Relaxed surfaces of Cu29S4 (P4mm)

Miller indices refer to the conventional cell with roughly a = 5.2 Å, c = 15.5 Å. A slab's termination, or an adsorbate's site, needn't be the most stable one. Unless it was free, the lattice is the bulk crystal's, which may come from another functional.

A (213) slab (145 Cu and 20 S atoms), relaxed in r2SCAN+rVV10 with the first 77 atoms held:
165
Lattice="11.4256 0 0 -2.2851 17.2704 0 0 0 27.7914" pbc="T T F"
Cu 3.428 8.204 11.428
Cu 9.14 8.184 11.437
Cu 1.716 6.372 11.599
Cu 7.427 6.37 11.596
Cu 5.713 4.535 11.77
Cu 0 4.558 11.76
Cu 4.001 2.715 11.929
Cu 9.717 2.717 11.936
Cu 2.285 0.887 12.103
Cu 7.998 0.915 12.091
Cu 2.861 10.498 12.289
Cu 8.582 10.505 12.305
S -1.143 11.981 12.284
S 7.998 14.75 12.332
Cu -1.705 16.298 12.254
Cu 4.027 16.313 12.288
Cu 1.143 8.638 12.486
Cu 6.855 8.652 12.479
Cu 2.285 14.424 12.473
Cu -0.572 6.826 12.649
Cu 5.139 6.825 12.646
Cu 3.428 5.001 12.814
Cu 9.14 4.988 12.819
Cu 1.709 3.169 12.981
Cu 7.425 3.172 12.988
Cu 0 1.339 13.153
Cu 5.713 1.34 13.152
Cu 0.558 10.955 13.346
Cu 7.399 16.759 13.32
Cu 6.28 10.962 13.362
S 2.285 12.391 13.352
S 0 15.203 13.381
Cu 1.705 16.774 13.354
Cu -1.143 9.111 13.526
Cu 4.57 9.091 13.534
Cu 2.857 7.278 13.694
Cu 8.571 7.279 13.696
Cu 1.143 5.442 13.868
Cu 6.855 5.465 13.857
Cu 5.147 3.624 14.033
Cu 10.856 3.622 14.027
Cu 3.428 1.822 14.188
Cu 9.14 1.794 14.201
Cu 4.012 11.412 14.403
Cu 9.716 11.405 14.387
S 5.713 12.888 14.382
S 3.428 15.657 14.429
Cu -0.543 17.22 14.386
Cu 5.151 17.205 14.352
Cu 7.998 9.545 14.583
Cu 2.285 9.559 14.577
Cu 9.14 15.331 14.57
Cu 0.569 7.732 14.744
Cu 6.283 7.733 14.746
Cu 4.57 5.895 14.916
Cu 10.283 5.908 14.911
Cu 2.855 4.079 15.085
Cu 8.564 4.076 15.079
Cu 1.143 2.247 15.249
Cu 6.855 2.246 15.25
Cu 5.114 0.396 15.417
Cu 7.413 11.862 15.443
S 9.14 13.298 15.449
Cu 10.845 0.41 15.452
Cu 1.709 11.869 15.46
S 6.855 16.11 15.478
Cu 0 9.998 15.632
Cu 5.713 10.018 15.623
Cu 4.001 8.186 15.794
Cu 9.712 8.185 15.791
Cu 7.998 6.349 15.965
Cu 2.285 6.373 15.955
Cu 0.576 4.531 16.131
Cu 6.286 4.529 16.124
Cu 4.57 2.701 16.298
Cu 10.283 2.729 16.286
Cu 2.866 0.842 16.449
Cu 8.41 7.512 7.165
Cu 6.613 5.891 7.355
S 7.846 9.64 7.664
Cu 6.179 8.267 8.049
Cu 0.56 8.295 8.175
Cu 4.501 6.626 8.368
Cu 10.29 6.601 8.351
Cu 2.801 4.92 8.53
Cu 8.529 4.973 8.472
Cu 1.111 3.152 8.735
Cu 6.795 3.244 8.681
Cu 5.14 1.385 8.939
Cu 10.837 1.373 8.918
S -0.028 10.323 8.858
Cu 9.628 8.975 8.967
Cu 4.029 8.908 9.092
Cu 6.803 16.884 9.109
Cu 2.311 7.176 9.336
Cu 7.998 7.17 9.442
Cu 0.608 5.457 9.482
Cu 5.176 15.081 9.489
Cu 4.537 3.642 9.623
Cu 10.294 3.662 9.623
Cu 6.243 5.415 9.593
Cu 2.86 1.806 9.831
Cu 8.562 1.905 9.782
Cu 1.144 0.036 10.042
Cu 6.869 0.077 10.048
Cu 7.4 9.56 10.002
S 3.448 10.826 10.034
Cu 1.678 9.496 10.127
Cu 8.513 15.576 10.24
Cu 2.808 15.607 10.266
Cu -0.035 7.704 10.424
Cu 5.708 7.705 10.414
Cu 3.976 5.871 10.605
Cu 9.729 5.876 10.591
Cu 2.285 4.055 10.74
Cu 8.017 4.095 10.734
Cu 0.578 2.277 10.913
Cu 6.287 2.293 10.896
S 4.019 13.859 10.916
Cu 4.535 0.482 11.066
Cu 10.281 0.505 11.092
Cu -0.603 10.09 11.107
Cu 5.163 10.019 11.235
S 6.888 11.47 11.16
Cu 0.573 15.933 11.253
Cu 6.293 15.922 11.34
Cu 5.999 13.515 12.032
Cu 5.044 14.673 15.818
Cu -0.589 12.464 16.517
Cu 8.577 0.757 16.599
Cu 9.152 10.429 16.588
Cu 5.081 12.169 16.59
S -1.161 16.625 16.571
Cu 3.383 10.399 16.694
Cu 1.676 8.582 16.847
Cu 7.433 8.64 16.828
Cu 4.006 4.997 17.07
Cu 0.012 6.725 17.065
Cu 5.726 6.802 17.096
Cu 9.735 4.928 17.217
Cu 2.347 3.153 17.27
Cu 7.978 3.121 17.385
Cu 0.469 1.318 17.492
Cu 6.184 1.322 17.52
Cu 1.125 10.793 17.615
Cu 2.84 12.802 17.59
Cu -0.571 9.011 17.768
Cu 5.185 9.105 17.752
Cu 9.166 7.233 17.933
S 4.693 13.873 17.872
Cu 3.467 7.364 17.968
S 4.318 0.117 18.144
Cu 7.508 5.457 18.115
Cu 1.881 5.519 18.189
S 0.764 12.835 18.175
Cu 0.229 3.793 18.362
Cu 5.731 3.837 18.401
Cu 9.962 2.152 18.731
S 8.026 1.238 18.767
Cu 2.374 1.022 18.905
Cu 4.541 1.938 19.318
Cu 4.107 5.534 19.341
Cu 2.484 3.519 19.703
S 0.637 2.097 19.804
S 4.624 3.753 20.497

A (103) slab (87 Cu and 12 S atoms), relaxed in r2SCAN+rVV10 with the first 39 atoms held:
99
Lattice="5.1097 0 0 0 22.051 0 0 0 25.2426" pbc="T T F"
S 2.555 1.301 10.743
Cu 1.287 3.162 10.78
Cu 3.822 3.162 10.78
Cu 1.298 17.817 10.75
Cu 3.811 17.817 10.75
S 2.555 19.763 10.826
Cu 0 5.329 11.084
Cu 2.555 5.34 11.095
Cu 0 20.018 11.073
Cu 1.279 7.472 11.377
Cu 3.831 7.472 11.377
Cu 0 9.619 11.679
Cu 2.555 9.61 11.67
Cu 1.274 11.756 11.964
Cu 3.836 11.756 11.964
Cu 0 13.899 12.264
Cu 2.555 13.897 12.262
Cu 1.287 1.4 12.602
Cu 3.822 1.4 12.602
Cu 1.298 16.07 12.557
Cu 3.811 16.07 12.557
S 0 21.61 12.613
S 0 17.987 12.663
Cu 2.555 3.549 12.917
Cu 0 3.564 12.932
Cu 1.279 5.693 13.216
Cu 3.831 5.693 13.216
Cu 0 7.825 13.498
Cu 2.555 7.843 13.516
Cu 1.274 9.975 13.806
Cu 3.836 9.975 13.806
Cu 0 12.121 14.099
Cu 2.555 12.099 14.078
Cu 1.298 14.265 14.424
Cu 3.811 14.265 14.424
S 2.555 19.8 14.416
S 2.555 16.211 14.499
Cu 1.287 21.661 14.453
Cu 3.822 21.661 14.453
S 2.555 5.168 6.905
Cu 1.24 6.913 7.17
Cu 3.869 6.913 7.17
Cu 0 8.975 7.488
Cu 2.555 8.992 7.473
S 0 20.874 7.574
Cu 1.277 11.085 7.761
Cu 3.832 11.085 7.761
Cu 2.555 13.213 8.042
Cu 0 13.196 8.052
Cu 1.274 15.34 8.329
Cu 3.836 15.34 8.329
Cu 0 0.768 8.545
Cu 2.555 17.435 8.66
Cu 0 17.502 8.653
S 0 2.966 8.854
Cu 1.296 4.893 8.852
Cu 3.814 4.893 8.852
Cu 1.293 19.859 8.98
Cu 3.817 19.859 8.98
Cu 0 7.083 9.278
Cu 2.555 7.071 9.306
Cu 1.286 9.242 9.568
Cu 3.824 9.242 9.568
Cu 0 11.376 9.855
Cu 2.555 11.407 9.862
Cu 1.27 13.53 10.148
Cu 3.839 13.53 10.148
Cu 2.555 15.647 10.424
Cu 0 15.677 10.43
Cu 2.555 1.766 14.75
Cu 0 1.755 14.756
Cu 0 17.657 14.924
Cu 1.277 3.879 15.035
Cu 3.833 3.879 15.035
Cu 0 6.007 15.319
Cu 2.555 5.99 15.321
Cu 1.282 8.121 15.612
Cu 3.827 8.121 15.612
Cu 0 10.243 15.906
Cu 2.555 10.253 15.874
Cu 1.254 19.629 16.141
Cu 3.856 19.629 16.141
Cu 1.304 12.371 16.343
Cu 3.806 12.371 16.343
S 0 14.172 16.274
Cu 2.555 21.962 16.526
Cu 0 21.921 16.557
Cu 1.277 2.01 16.849
Cu 3.833 2.01 16.849
Cu 0 4.134 17.132
Cu 2.555 4.121 17.148
S 0 18.179 17.111
Cu 1.276 6.224 17.421
Cu 3.834 6.224 17.421
Cu 0 8.307 17.7
Cu 2.555 8.292 17.714
Cu 1.238 10.347 18.03
Cu 3.872 10.347 18.03
S 2.555 12.081 18.289

A (212) slab (145 Cu and 20 S atoms), relaxed in r2SCAN+rVV10 with the first 56 atoms held:
165
Lattice="11.4256 0 0 2.2851 16.4972 0 0 0 25.1117" pbc="T T F"
Cu 2.285 6.194 10.56
Cu 7.998 6.214 10.554
Cu 3.995 8.071 10.627
Cu 9.699 8.066 10.611
S 11.426 9.49 10.799
S 9.14 12.276 11.185
Cu 5.114 13.826 11.323
Cu 10.845 13.837 11.359
Cu 6.855 15.683 11.392
Cu 12.568 15.684 11.391
Cu 0.57 1.025 11.461
Cu 6.279 1.023 11.455
Cu 2.285 2.848 11.525
Cu 7.998 2.861 11.521
Cu 3.998 4.692 11.59
Cu 9.71 4.691 11.587
Cu 5.713 6.51 11.658
Cu 11.426 6.526 11.654
Cu 1.727 8.385 11.717
Cu 7.431 8.38 11.7
S 3.428 9.852 11.884
S 12.568 12.592 12.283
Cu 6.855 12.251 12.381
Cu 2.866 14.138 12.403
Cu 8.597 14.148 12.439
Cu 4.001 1.339 12.549
Cu 4.57 16.001 12.489
Cu 10.283 16.03 12.481
Cu 9.717 1.341 12.556
Cu 5.713 3.165 12.623
Cu 11.426 3.189 12.616
Cu 1.716 5.008 12.687
Cu 7.427 5.008 12.684
Cu 3.428 6.847 12.75
Cu 9.14 6.827 12.756
Cu 5.128 8.699 12.806
Cu 10.85 8.704 12.823
S 6.855 10.123 12.995
S 4.57 12.909 13.381
Cu 11.969 14.46 13.518
Cu 6.275 14.47 13.554
Cu 2.285 16.316 13.587
Cu 7.998 16.318 13.587
Cu 1.709 1.656 13.65
Cu 7.425 1.658 13.657
Cu 3.428 3.494 13.717
Cu 9.14 3.481 13.721
Cu 5.139 5.325 13.783
Cu 10.854 5.325 13.786
Cu 6.855 7.159 13.849
Cu 1.143 7.143 13.854
Cu 2.861 9.013 13.896
Cu 8.582 9.018 13.913
S 10.283 10.485 14.079
S 7.998 13.225 14.479
Cu 2.285 12.884 14.577
S 1.103 7.614 7.11
S 9.647 12.219 7.203
Cu 5.593 1.533 7.3
Cu 11.404 1.565 7.306
Cu 7.285 3.329 7.319
Cu 10.614 6.677 7.278
Cu 11.84 16.302 7.285
Cu 1.696 3.399 7.353
Cu 8.932 5.082 7.385
Cu 3.437 5.231 7.4
Cu 5.151 6.991 7.439
Cu 9.785 14.405 7.636
Cu 7.635 15.503 7.577
Cu 7.695 13.031 7.857
Cu 7.387 0.207 8.235
Cu 9.136 2.022 8.216
S 2.188 12.344 8.201
Cu 2.045 14.741 8.174
Cu 3.367 1.841 8.264
Cu 5.072 3.726 8.294
Cu 10.866 3.798 8.271
Cu 3.951 16.469 8.258
Cu 6.784 5.515 8.388
Cu 1.178 5.609 8.355
Cu 8.536 7.312 8.354
Cu 2.867 7.48 8.427
S 4.542 8.95 8.431
Cu 11.447 12.745 8.409
Cu 4.006 11.062 8.673
S 5.871 12.504 8.941
Cu 3.968 13.543 8.866
Cu 9.031 11.282 9.177
Cu 5.81 15.057 9.195
Cu 10.826 0.389 9.294
Cu 11.951 7.888 9.336
Cu 11.361 15.087 9.32
Cu 5.094 0.449 9.378
Cu 1.133 2.216 9.361
Cu 6.816 2.264 9.392
Cu 2.839 4.041 9.424
Cu 8.545 4.038 9.457
Cu 4.576 5.883 9.52
Cu 10.268 5.872 9.495
Cu 6.277 7.812 9.51
S 8.089 9.205 9.477
Cu 13.144 13.342 10.246
Cu 7.431 13.452 10.314
Cu 9.109 15.344 10.267
Cu 3.395 15.374 10.333
Cu 2.839 0.681 10.379
Cu 8.554 0.74 10.386
Cu 10.288 2.545 10.437
Cu 4.543 2.578 10.461
Cu 6.277 4.39 10.538
Cu 11.992 4.386 10.494
Cu 9.153 0.143 14.637
Cu 9.715 14.751 14.619
Cu 3.436 0.129 14.68
Cu 5.151 1.966 14.713
Cu 10.859 1.972 14.722
Cu 4.044 14.747 14.718
Cu 1.123 3.796 14.806
Cu 6.856 3.819 14.792
Cu 2.849 5.616 14.849
Cu 8.559 5.648 14.87
Cu 4.582 7.473 14.925
Cu 10.286 7.464 14.908
Cu 12.067 9.324 14.972
Cu 6.249 9.526 15.081
S 2.125 10.893 15.608
Cu 1.18 0.475 15.725
Cu 6.876 0.476 15.741
S 11.407 13.693 15.745
Cu 7.426 15.074 15.745
Cu 13.178 15.117 15.748
Cu 2.885 2.301 15.792
Cu 8.589 2.322 15.791
Cu 4.62 4.117 15.873
Cu 10.303 4.09 15.939
Cu 6.321 5.924 16.016
Cu 12.005 5.884 15.995
Cu 2.291 7.694 15.978
Cu 7.984 7.795 16.044
Cu 9.765 9.536 16.132
Cu 3.858 9.645 16.085
Cu 11.354 11.452 16.179
Cu 4.593 0.776 16.834
Cu 10.297 0.88 16.836
Cu 0.603 2.594 16.892
Cu 6.297 2.615 16.895
Cu 2.318 4.421 16.922
Cu 8.041 4.393 16.922
Cu 4.038 6.204 16.944
Cu 9.703 6.253 16.93
Cu 8.258 12.915 16.865
S 3.462 14.037 16.902
Cu 10.908 15.562 16.862
Cu 5.708 8.044 16.997
Cu 11.463 7.988 16.977
Cu 5.256 15.395 16.953
Cu 7.687 10.241 17.099
S 5.571 10.216 17.31
S 9.555 11.269 17.608
Cu 2.343 1.175 17.837
Cu 8.064 1.208 17.809
Cu 4.042 2.935 17.848
Cu 2.894 15.992 17.801
Cu 8.713 15.953 17.873
S 7.101 14.517 18

A (211) slab (145 Cu and 20 S atoms), relaxed in r2SCAN+rVV10 with the first 62 atoms held:
165
Lattice="11.4256 0 0 -4.5702 16.0153 0 0 0 25.3135" pbc="T T F"
Cu -0.576 15.032 10.642
Cu 5.14 15.033 10.649
Cu 1.709 6.111 10.789
Cu 7.413 6.109 10.771
Cu -2.285 9.686 10.837
S 3.428 10.037 10.787
Cu 0 0.815 10.962
Cu 5.713 0.828 10.96
Cu 5.151 11.551 11.117
S 9.14 7.493 11.153
Cu -0.543 11.557 11.154
Cu 1.713 2.632 11.279
Cu 7.424 2.632 11.276
Cu 1.143 13.415 11.454
Cu 6.855 13.385 11.458
Cu 3.428 4.424 11.596
Cu 9.14 4.44 11.593
Cu -2.855 15.195 11.769
Cu 2.862 15.196 11.776
Cu -0.558 6.273 11.911
Cu 5.146 6.27 11.893
S 6.855 10.2 11.917
Cu 3.428 0.978 12.093
Cu 9.14 1.003 12.089
S 1.143 7.703 12.277
Cu -2.866 11.722 12.303
Cu 2.828 11.717 12.267
Cu -0.569 2.795 12.408
Cu 5.142 2.795 12.406
Cu -1.143 13.548 12.589
Cu 4.57 13.546 12.589
Cu 1.143 4.608 12.724
Cu 6.855 4.587 12.727
Cu 0.57 15.359 12.911
Cu 6.279 15.358 12.904
Cu 2.843 6.435 13.033
S -1.143 10.363 13.048
Cu 8.565 6.437 13.05
Cu 4.57 10.012 13.099
Cu 6.855 1.141 13.223
Cu 1.143 1.154 13.221
S 4.57 7.819 13.415
Cu 0.581 11.877 13.379
Cu 6.312 11.883 13.416
Cu 2.854 2.958 13.538
Cu 8.568 2.958 13.541
Cu -3.428 13.741 13.716
Cu 2.285 13.711 13.72
Cu -1.143 4.75 13.857
Cu 4.57 4.766 13.855
Cu -1.709 15.522 14.038
Cu 4.001 15.521 14.031
Cu 0.576 6.596 14.155
Cu 6.297 6.599 14.173
S 2.285 10.526 14.179
Cu 4.57 1.329 14.351
Cu 10.283 1.304 14.354
S 7.998 8.03 14.539
Cu -1.742 12.043 14.528
Cu 3.99 12.048 14.565
Cu 0.572 3.121 14.667
Cu 6.286 3.121 14.67
S 3.22 11.17 6.86
Cu 6.511 3.331 7.081
Cu 1.167 3.693 7.223
Cu 8.307 4.8 7.176
Cu 5.539 11.91 7.25
S -1.329 6.005 7.258
Cu 2.889 5.384 7.438
Cu 6.187 14.581 7.42
Cu 0.564 14.579 7.456
S 7.502 10.894 7.65
Cu 1.127 0.303 7.689
Cu 6.812 0.416 7.682
Cu 1.076 11.018 7.766
Cu 2.794 2.103 7.939
Cu 8.523 2.206 7.944
Cu 2.805 9.252 7.968
Cu -3.532 13.026 8.086
Cu 2.398 13.024 8.056
Cu 4.472 3.794 8.247
Cu -1.08 3.903 8.241
Cu 6.221 5.477 8.356
Cu 0.563 5.81 8.444
Cu -1.712 14.698 8.425
Cu 3.996 14.804 8.411
S 2.293 7.223 8.551
Cu 4.524 0.548 8.684
Cu 10.25 0.584 8.67
Cu -1.916 11.279 8.744
Cu 0.545 2.266 9.045
Cu 3.984 11.195 8.984
Cu 6.237 2.285 9.121
Cu 0 13.004 9.202
S -0.191 10.062 9.29
Cu 5.646 13.124 9.292
Cu 2.254 4.084 9.396
Cu 7.976 4.082 9.41
Cu 9.669 6.062 9.496
Cu -4.001 14.896 9.54
Cu 1.722 14.87 9.525
Cu 3.944 5.943 9.627
S 5.779 7.197 9.717
Cu 2.294 0.673 9.853
Cu 8.012 0.676 9.855
Cu 7.276 11.182 9.905
Cu 1.661 11.324 10.134
Cu 3.985 2.449 10.2
Cu 9.724 2.472 10.161
Cu -2.31 13.2 10.321
Cu 3.409 13.243 10.366
Cu -0.014 4.299 10.47
Cu 5.68 4.284 10.505
Cu -0.005 13.861 14.835
Cu 5.73 13.873 14.82
Cu 8.01 4.905 14.944
Cu 2.306 4.95 14.978
Cu -4.006 15.688 15.139
Cu 1.714 15.702 15.122
Cu -1.625 6.791 15.218
Cu 0.03 10.202 15.201
Cu 4.038 6.946 15.429
Cu 2.26 1.453 15.47
Cu 7.995 1.487 15.459
S 5.714 10.697 15.537
Cu 1.745 12.208 15.642
Cu 7.431 12.183 15.67
Cu 3.987 3.274 15.773
Cu 9.719 3.271 15.777
Cu -2.267 14.048 15.915
Cu 3.449 14.065 15.934
Cu 0.023 5.089 16.052
Cu 5.744 5.09 16.093
S -0.083 8.185 16.225
Cu -0.564 15.88 16.25
Cu 5.193 15.881 16.261
Cu 7.508 6.786 16.4
Cu 1.676 6.896 16.437
Cu 7.379 9.363 16.443
Cu 0.072 1.581 16.649
Cu 5.739 1.576 16.624
S -2.218 10.892 16.617
Cu -0.41 12.205 16.831
Cu 5.07 12.409 16.842
Cu 7.443 3.439 16.905
Cu 1.726 3.45 16.888
Cu 1.16 14.322 16.984
Cu 9.212 5.213 17.138
Cu 6.87 14.239 17.066
Cu 3.482 5.21 17.189
Cu 7.492 0.016 17.331
Cu -1.919 7.876 17.444
Cu -2.787 15.92 17.373
Cu 3.409 1.79 17.613
Cu 9.181 1.783 17.629
Cu 5.55 7.065 17.713
S 3.433 7.377 17.666
Cu -2.824 12.719 17.8
Cu 5.161 3.546 17.86
Cu -0.538 3.568 17.861
Cu 2.808 12.838 17.93
Cu -1.036 14.364 18.111
Cu 4.641 14.422 18.053
S 7.485 7.993 18.334
S 0.673 12.91 18.682
